Relaxed structures from a DFT study of interstitial H in amorphous Ga-Zn oxide (Ga:Zn = 5:1)

They can include metastable forms and reference structures, such as a clean host or a free molecule. Learned potentials proposed many of the starting structures, and made any amorphous part.

A periodic cell (Ga60HO102Zn12, charge -1), relaxed in r2SCAN:
175
Lattice="12.7669 0 0 0 12.7669 0 0 0 12.7669" pbc="T T T"
O 12.003 9.11 0.132
O 12.18 12.192 0.123
O 10.879 4.024 0.208
O 0.735 5.223 0.171
Ga 8.531 6.985 0.168
Ga 3.725 7.161 0.188
O 7.466 0.614 0.42
O 0.479 2.233 0.366
Ga 1.141 8.958 0.498
Ga 6.211 9.748 0.484
O 2.593 0.316 0.566
Ga 11.729 1.154 0.559
Zn 10.989 10.77 0.678
Ga 1.228 11.804 0.658
Zn 4.463 0.11 0.815
Ga 7.283 2.399 0.838
O 10.281 6.764 1.019
O 7.484 8.331 1.033
O 4.614 8.732 1.016
O 5.888 3.906 1.101
O 2.772 3.148 1.21
Zn 8.459 12.081 1.406
O 8.073 5.67 1.468
O 3.009 6.153 1.586
Ga 1.737 1.625 1.672
O 0.517 7.647 1.787
Ga 11.443 8.038 1.759
O 1.518 10.277 1.834
H 4.317 10.71 1.817
Ga 4.433 3.076 1.948
Ga 1.082 5.889 1.928
Ga 11.167 3.667 1.995
O 7.286 10.62 1.979
O 0.696 0.119 2.213
O 11.071 1.829 2.202
O 10.455 9.578 2.156
O 4.982 1.374 2.251
Ga 6.584 5.266 2.375
O 7.772 2.095 2.607
O 12.724 4.368 2.618
Ga 9.572 6.119 2.707
O 4.232 11.169 2.672
O 9.905 12.088 2.738
Ga 4.794 8.29 2.822
Ga 7.826 8.84 2.823
O 5.292 6.502 2.853
O 9.832 4.312 3.096
Ga 2.591 10.387 3.304
Ga 6.452 0.875 3.361
Ga 3.626 5.695 3.367
O 11.202 7.034 3.375
Ga 6.233 11.177 3.52
O 1.589 2.123 3.61
O 4.28 3.953 3.577
Ga 10.448 0.81 3.664
O 1.754 5.566 3.709
O 8.409 7.207 3.671
O 6.114 9.197 3.656
O 3.239 8.714 3.772
Ga 10.289 10.518 3.775
O 6.957 4.319 3.893
Ga 0.967 0.384 3.976
Ga 8.524 3.264 4.024
Ga 0.78 3.764 4.212
O 8.74 9.599 4.363
O 12.026 0.414 4.635
O 1.943 11.659 4.558
O 11.808 9.783 4.69
O 9.274 1.66 4.786
Ga 11.863 7.911 4.815
O 6.285 1.819 4.992
Ga 5.513 3.572 4.967
O 12 3.115 5.211
O 3.757 6.328 5.181
Ga 8.765 7.963 5.42
O 6.727 11.14 5.426
O 10.101 11.541 5.451
Ga 1.922 6.16 5.628
O 9.005 4.06 5.734
O 0.56 7.373 5.714
Zn 3.801 8.371 5.707
O 1.614 4.33 5.857
O 10.483 7.494 6.021
O 3.881 10.316 6.023
Ga 8.473 11.004 6.14
Ga 12.177 1.422 6.212
O 4.152 2.579 6.218
Ga 10.673 3.747 6.31
Ga 11.765 10.897 6.277
Ga 2.27 11.111 6.343
O 7.528 7.045 6.409
O 6.099 4.42 6.496
Zn 5.188 6.045 6.612
Ga 5.592 1.526 6.739
Zn 8.615 1.458 6.722
O 1.224 1.61 6.685
Ga 5.448 10.949 6.71
Ga 2.471 2.986 6.819
Zn 7.917 5.197 6.812
O 0.827 10.062 6.764
O 8.486 9.332 7.036
O 5.116 7.935 7.115
O 2.571 7.558 7.206
O 12.284 12.498 7.178
O 10.661 2.011 7.278
O 8.254 12.383 7.415
O 5.13 12.641 7.383
O 11.083 4.975 7.585
Ga 0.964 8.405 7.606
Ga 11.059 6.817 7.655
Ga 6.859 8.329 7.688
O 2.551 12.274 7.697
O 7 2.081 7.766
O 11.048 10.204 7.835
O 6.12 10.106 8.209
Ga 0.996 0.292 8.255
O 12.588 7.298 8.417
O 2.506 3.733 8.479
O 4.726 5.747 8.544
Ga 3.79 7.361 8.64
Zn 6.546 3.739 8.702
O 8.067 4.908 8.741
Ga 9.628 9.311 8.663
O 9.789 7.446 8.861
Ga 4.052 12.493 8.934
Ga 11.062 1.52 9.113
Ga 7.575 11.972 9.063
O 0.129 1.62 9.219
O 7.192 7.577 9.335
Ga 11.684 11.13 9.348
Zn 10.976 4.406 9.386
O 1.52 8.855 9.519
O 3.446 1.27 9.57
Ga 3.608 4.724 9.6
O 8.49 10.447 9.582
O 0.65 11.644 9.568
Zn 1.135 3.192 9.684
O 2.584 6.277 9.841
O 3.589 10.929 9.843
O 10.641 12.616 9.795
O 10.036 2.765 9.912
Ga 8.595 6.285 9.865
O 4.575 8.364 9.981
Ga 5.287 10.101 9.979
O 5.853 11.983 9.954
O 5.213 3.746 10.273
O 10.957 9.734 10.267
Ga 1.875 10.469 10.316
O 7.964 0.316 10.544
O 12.572 4.221 10.536
Ga 1.286 7.305 10.549
Ga 6.053 7.466 10.824
Ga 4.162 2.264 10.875
O 10.016 5.277 10.89
O 2.697 3.476 11.136
O 12.34 6.974 11.211
Ga 9.579 0.027 11.348
Ga 11.166 8.356 11.395
O 6.474 9.327 11.41
Zn 8.514 9.816 11.386
O 7.491 6.254 11.48
Ga 6.431 0.04 11.68
Ga 9.659 3.327 11.667
O 9.369 8.113 11.657
Zn 6.296 4.664 11.882
Ga 11.846 5.265 11.888
O 4.98 6.345 11.926
O 5.2 1.416 12.085
O 1.562 10.484 12.108
O 7.886 3.364 12.175
O 2.178 7.835 12.191
O 10.236 1.47 12.274
O 9.337 11.302 12.455
Ga 1.577 3.659 12.58
O 5.532 11.453 12.746

A periodic cell (Ga60HO102Zn12, charge -1), relaxed in HSE06:
175
Lattice="12.7669 0 0 0 12.7669 0 0 0 12.7669" pbc="T T T"
O 12.01 9.101 0.125
O 12.192 12.2 0.132
O 10.89 4.034 0.198
O 0.749 5.204 0.171
Ga 8.532 6.995 0.174
Ga 3.738 7.169 0.201
O 7.47 0.62 0.411
O 0.489 2.229 0.374
Ga 1.141 8.96 0.504
Ga 6.209 9.752 0.489
O 2.594 0.309 0.581
Ga 11.734 1.159 0.553
Zn 11.003 10.768 0.662
Ga 1.233 11.801 0.661
Zn 4.468 0.129 0.797
Ga 7.296 2.399 0.84
O 10.268 6.785 1.038
O 7.496 8.346 1.034
O 4.626 8.731 1.03
O 5.894 3.906 1.103
O 2.783 3.132 1.218
Zn 8.452 12.075 1.406
O 8.062 5.689 1.474
O 3.015 6.157 1.587
Ga 1.737 1.614 1.68
O 0.514 7.638 1.779
Ga 11.445 8.044 1.767
O 1.535 10.274 1.832
H 4.329 10.736 1.83
Ga 4.444 3.076 1.949
Ga 1.086 5.887 1.921
Ga 11.168 3.672 1.985
O 7.276 10.618 1.979
O 0.705 0.108 2.217
O 4.998 1.379 2.239
O 11.07 1.834 2.191
O 10.509 9.605 2.166
Ga 6.582 5.268 2.38
O 7.776 2.097 2.605
O 12.721 4.367 2.618
Ga 9.57 6.13 2.709
O 4.24 11.163 2.695
Ga 4.794 8.293 2.833
Ga 7.814 8.835 2.828
O 9.889 12.096 2.754
O 5.289 6.503 2.859
O 9.83 4.32 3.075
Ga 2.597 10.389 3.308
Ga 6.456 0.88 3.358
Ga 3.627 5.693 3.364
O 11.2 7.049 3.382
Ga 6.24 11.176 3.523
O 1.58 2.109 3.609
O 4.293 3.959 3.571
Ga 10.444 0.82 3.656
O 1.757 5.55 3.692
O 8.407 7.209 3.674
O 6.116 9.198 3.656
O 3.245 8.722 3.778
Ga 10.289 10.526 3.782
O 6.959 4.308 3.884
Ga 0.958 0.371 3.977
Ga 8.534 3.274 4.016
Ga 0.77 3.746 4.204
O 8.745 9.591 4.349
O 12.018 0.43 4.628
O 1.935 11.651 4.561
O 11.801 9.787 4.709
O 9.274 1.671 4.78
Ga 11.864 7.918 4.822
O 6.26 1.811 4.987
Ga 5.518 3.565 4.961
O 11.999 3.118 5.219
O 3.73 6.332 5.177
Ga 8.769 7.968 5.416
O 6.727 11.132 5.429
O 10.091 11.53 5.461
Ga 1.901 6.146 5.592
O 9.014 4.071 5.721
O 0.569 7.372 5.7
Zn 3.784 8.376 5.726
O 1.609 4.321 5.839
O 10.483 7.502 6.02
O 3.875 10.322 6.034
Ga 12.173 1.424 6.209
O 4.143 2.585 6.223
Ga 8.466 11.006 6.152
Ga 10.671 3.746 6.311
Ga 11.753 10.889 6.29
Ga 2.262 11.106 6.346
O 7.543 7.053 6.412
O 6.091 4.431 6.473
Zn 5.158 6.04 6.601
Ga 5.572 1.522 6.733
Zn 8.605 1.454 6.72
O 1.215 1.611 6.687
Ga 5.446 10.949 6.71
Ga 2.46 2.984 6.815
Zn 7.906 5.196 6.798
O 0.824 10.058 6.776
O 8.483 9.335 7.036
O 5.123 7.928 7.111
O 2.577 7.582 7.226
O 12.283 12.496 7.159
O 10.663 2.012 7.28
O 8.236 12.382 7.421
O 5.115 12.638 7.379
O 11.072 4.979 7.579
Ga 11.049 6.818 7.649
Ga 0.972 8.409 7.625
O 6.981 2.087 7.746
Ga 6.859 8.321 7.686
O 2.537 12.27 7.699
O 11.035 10.219 7.851
Ga 0.979 0.277 8.247
O 6.115 10.1 8.203
O 12.572 7.313 8.398
O 2.495 3.725 8.477
O 4.704 5.739 8.524
Ga 3.799 7.36 8.641
Zn 6.546 3.735 8.7
O 8.055 4.913 8.734
Ga 9.624 9.305 8.66
O 9.782 7.444 8.856
Ga 4.042 12.487 8.929
Ga 11.06 1.514 9.114
Ga 7.574 11.958 9.069
O 0.124 1.602 9.214
O 7.19 7.576 9.336
Zn 10.976 4.403 9.38
Ga 11.671 11.124 9.37
O 1.507 8.852 9.542
O 3.462 1.267 9.565
Ga 3.596 4.722 9.583
O 8.489 10.436 9.58
O 0.638 11.63 9.564
Zn 1.14 3.162 9.695
O 3.586 10.927 9.842
O 10.64 12.617 9.807
O 10.043 2.76 9.914
O 2.596 6.277 9.857
Ga 8.591 6.281 9.86
O 4.587 8.364 9.975
Ga 5.288 10.1 9.971
O 5.855 11.972 9.95
O 5.2 3.756 10.268
O 10.954 9.72 10.272
Ga 1.872 10.471 10.32
O 7.961 0.302 10.545
O 12.573 4.214 10.517
Ga 1.31 7.308 10.576
Ga 6.064 7.482 10.832
Ga 4.167 2.268 10.862
O 10.019 5.273 10.881
O 2.69 3.454 11.138
O 12.357 6.966 11.214
Ga 9.573 0.039 11.355
Ga 11.175 8.34 11.395
O 6.472 9.333 11.416
Zn 8.53 9.813 11.386
O 7.5 6.264 11.48
Ga 6.43 0.037 11.676
Ga 9.666 3.342 11.661
O 9.38 8.111 11.665
Zn 6.303 4.677 11.892
Ga 11.871 5.249 11.87
O 4.997 6.368 11.94
O 5.2 1.411 12.064
O 1.56 10.485 12.11
O 7.899 3.371 12.186
O 2.19 7.842 12.209
O 10.246 1.477 12.268
O 9.345 11.311 12.455
Ga 1.598 3.646 12.595
O 5.539 11.458 12.751

A periodic cell (Ga60O102Zn12), relaxed in r2SCAN:
174
Lattice="12.7669 0 0 0 12.7669 0 0 0 12.7669" pbc="T T T"
O 5.469 11.433 0.025
O 12.02 9.111 0.141
O 12.193 12.158 0.113
O 10.823 4.028 0.239
Ga 8.538 7.023 0.185
Ga 3.711 7.109 0.157
O 0.433 2.196 0.328
O 0.686 5.261 0.261
Ga 7.112 2.089 0.386
Ga 11.681 1.109 0.495
Ga 1.187 8.976 0.515
Ga 6.129 9.747 0.506
Zn 10.943 10.771 0.645
O 2.673 0.306 0.673
Ga 1.25 11.812 0.673
O 5.819 3.861 0.988
O 10.313 6.776 0.995
O 7.574 8.479 1.033
O 4.666 8.593 1.016
O 2.67 3.179 1.161
Zn 4.41 12.496 1.272
O 8.076 5.722 1.5
Zn 8.337 12.179 1.493
O 3.025 6.189 1.628
Ga 1.687 1.641 1.657
Ga 4.339 3.042 1.803
O 0.552 7.689 1.819
Ga 11.476 8.067 1.755
O 1.64 10.3 1.831
Ga 11.174 3.63 1.991
Ga 1.077 5.91 1.974
O 7.879 1.562 2.069
O 0.658 0.124 2.191
O 5.054 1.407 2.239
O 11.037 1.806 2.153
O 10.407 9.555 2.157
O 7.136 10.748 2.169
Ga 6.597 5.065 2.265
O 12.691 4.352 2.651
Ga 9.626 6.157 2.695
O 9.876 12.074 2.716
Ga 4.791 8.069 2.787
Ga 7.879 8.823 2.844
O 5.354 6.288 2.88
O 4.349 11.323 2.935
O 9.867 4.355 3.1
Ga 6.571 1.747 3.255
Ga 2.747 10.433 3.285
Ga 3.616 5.602 3.368
O 11.243 7.035 3.355
O 6.997 3.704 3.536
O 4.229 3.837 3.516
Ga 10.393 0.819 3.606
O 1.553 2.109 3.617
Ga 5.949 10.758 3.611
O 1.743 5.519 3.715
O 8.472 7.202 3.705
O 6.14 8.899 3.687
O 3.329 8.72 3.761
Ga 10.278 10.529 3.758
Ga 0.928 0.356 3.955
Ga 8.724 3.468 4.231
Ga 0.747 3.743 4.226
O 8.711 9.611 4.396
O 11.966 0.446 4.587
O 1.897 11.644 4.553
O 9.146 1.706 4.687
O 11.763 9.774 4.699
Ga 11.858 7.905 4.817
O 6.088 1.689 4.995
Ga 5.237 3.448 5.021
O 3.735 6.3 5.143
O 11.95 3.12 5.252
O 6.595 11.221 5.288
O 10.061 11.569 5.42
Ga 8.767 7.906 5.471
Ga 1.914 6.161 5.63
O 0.553 7.37 5.705
Zn 3.795 8.369 5.693
O 9.108 4.245 5.841
O 1.597 4.324 5.87
O 6.191 4.553 6.029
O 10.498 7.448 6.031
O 3.85 10.325 6.045
Ga 8.417 10.937 6.004
Ga 12.127 1.4 6.182
Ga 11.719 10.88 6.274
Ga 2.229 11.127 6.332
O 4.135 2.607 6.364
Ga 10.731 3.756 6.467
Zn 5.209 6.043 6.53
O 7.542 6.987 6.471
Zn 8.649 1.346 6.731
O 1.167 1.597 6.676
Ga 5.408 10.992 6.698
Ga 5.595 1.513 6.818
O 0.801 10.066 6.782
Ga 2.382 2.972 6.851
Zn 7.807 5.132 6.984
O 8.446 9.307 6.987
O 5.108 7.912 7.097
O 12.236 12.49 7.13
O 2.558 7.538 7.175
O 10.581 1.962 7.271
O 8.097 12.298 7.275
O 5.111 12.652 7.458
Ga 0.966 8.409 7.613
O 7.055 2.164 7.688
O 11.226 4.945 7.718
Ga 11.081 6.789 7.669
Ga 6.846 8.294 7.69
O 2.515 12.317 7.691
O 10.983 10.23 7.827
Ga 0.912 0.25 8.236
O 6.117 10.107 8.156
O 4.66 5.64 8.411
O 12.6 7.29 8.424
O 2.475 3.624 8.534
Ga 3.78 7.274 8.59
Ga 9.617 9.265 8.643
O 9.764 7.403 8.818
O 8.062 4.854 8.863
Ga 7.524 11.834 8.965
Ga 3.969 12.458 8.969
Zn 6.821 3.452 9.111
Ga 10.982 1.464 9.15
O 0.058 1.588 9.202
O 7.184 7.536 9.34
Ga 11.594 11.134 9.383
Zn 11.192 4.404 9.525
O 1.512 8.823 9.519
O 0.583 11.616 9.546
Ga 3.613 4.66 9.576
O 8.443 10.353 9.556
O 3.484 1.179 9.8
Zn 1.154 3.049 9.75
O 2.586 6.225 9.822
O 3.519 10.844 9.767
O 10.537 12.59 9.823
O 10.089 2.833 9.89
Ga 8.633 6.291 9.922
O 4.567 8.282 9.927
Ga 5.213 10.015 9.931
O 5.784 11.851 9.95
O 7.873 0.352 10.248
O 10.951 9.664 10.223
O 5.242 3.705 10.301
Ga 1.808 10.446 10.308
Ga 1.298 7.274 10.541
O 12.724 4.129 10.805
Ga 6.051 7.448 10.828
O 10.08 5.285 10.912
Ga 4.203 2.27 11.018
O 2.741 3.478 11.177
O 12.342 6.955 11.2
Ga 9.306 0.035 11.383
Ga 11.18 8.35 11.408
O 6.411 9.297 11.422
Zn 8.483 9.77 11.39
O 7.497 6.258 11.524
O 9.371 8.059 11.607
Ga 6.301 12.649 11.565
Ga 9.668 3.305 11.665
Zn 6.274 4.691 11.887
O 4.957 6.3 11.878
O 7.844 3.316 12
Ga 11.799 5.323 12.005
O 5.446 1.497 12.139
O 1.567 10.492 12.106
O 10.21 1.458 12.195
O 2.179 7.821 12.183
O 9.336 11.211 12.405
Ga 1.403 3.679 12.462
O 7.705 0.357 12.7
